Relaxed surfaces of AuSb2 (Pa-3)

Miller indices refer to the conventional cell with roughly a = 6.7 Å. A slab's termination, or an adsorbate's site, needn't be the most stable one. Unless it was free, the lattice is the bulk crystal's, which may come from another functional.

A (100) slab (8 Au and 16 Sb atoms), relaxed in r2SCAN:
24
Lattice="6.7342 0 0 0 6.7342 0 0 0 26.0459" pbc="T T F"
Sb 2.439 2.222 7.163
Sb 0.928 5.589 7.163
Au 0.052 3.165 8.144
Au 3.315 6.532 8.144
Sb 5.924 0.616 8.636
Sb 4.177 3.983 8.636
Sb 2.445 1.104 10.539
Sb 0.922 4.471 10.539
Au 6.68 0.209 11.37
Au 3.421 3.576 11.37
Sb 5.965 2.778 12.136
Sb 4.136 6.145 12.136
Sb 2.598 2.778 13.91
Sb 0.769 6.145 13.91
Au 3.313 0.209 14.676
Au 0.054 3.576 14.676
Sb 5.812 1.104 15.507
Sb 4.29 4.471 15.507
Sb 2.557 0.616 17.41
Sb 0.81 3.983 17.41
Au 3.419 3.165 17.902
Au 6.682 6.532 17.902
Sb 5.806 2.222 18.883
Sb 4.295 5.589 18.883
